Relaxed crystal structures

Ti4Nb3Mo2 (P-1), relaxed in r2SCAN:
{"group": "P-1", "cell": {"a": 5.566, "b": 7.266, "c": 7.938, "alpha": 79.25, "beta": 89.96, "gamma": 75.08}, "sites": [["Ti", "2i", 0.0174, 0.1815, 0.3856], ["Ti", "2i", 0.1384, 0.8231, 0.9569], ["Ti", "2i", 0.3083, 0.8324, 0.2983], ["Ti", "2i", 0.4202, 0.5017, 0.8296], ["Nb", "2i", 0.1891, 0.1687, 0.732], ["Nb", "2i", 0.2576, 0.4837, 0.4929], ["Nb", "2i", 0.3642, 0.171, 0.0702], ["Mo", "2i", 0.0788, 0.5013, 0.1596], ["Mo", "2i", 0.4693, 0.8428, 0.613]]}

Ti4Nb3Mo2 (P-1), relaxed in PBEsol:
{"group": "P-1", "cell": {"a": 5.503, "b": 7.187, "c": 7.878, "alpha": 78.94, "beta": 89.89, "gamma": 75.19}, "sites": [["Ti", "2i", 0.0185, 0.1801, 0.3862], ["Ti", "2i", 0.1389, 0.8238, 0.9548], ["Ti", "2i", 0.3064, 0.8333, 0.2944], ["Ti", "2i", 0.4198, 0.502, 0.8301], ["Nb", "2i", 0.1907, 0.1681, 0.7302], ["Nb", "2i", 0.2564, 0.4858, 0.4939], ["Nb", "2i", 0.3631, 0.1707, 0.0679], ["Mo", "2i", 0.0795, 0.501, 0.1604], ["Mo", "2i", 0.4692, 0.8426, 0.6119]]}
